Relaxed structures: PbZrO3/BaZrO3 on PbZrO3(001)

Each layer is strained to the substrate's lattice, and an alloy is one ordered cell. In a superlattice, the layers' middles were held while the interfaces relaxed.

Bulk BaZrO3, strained in its (001) plane, started from a⁻a⁻c⁺ tilts (BaZrO3), relaxed in r2SCAN:
{"group": "Pnma", "cell": {"a": 5.846, "b": 8.496, "c": 5.846}, "sites": [["Ba", "4c", 0.0004, 0.25, 0.4998], ["O", "4c", 0.0002, 0.75, 0.004], ["O", "8d", 0.2378, 0.5021, 0.7378], ["Zr", "4a", 0, 0, 0]]}
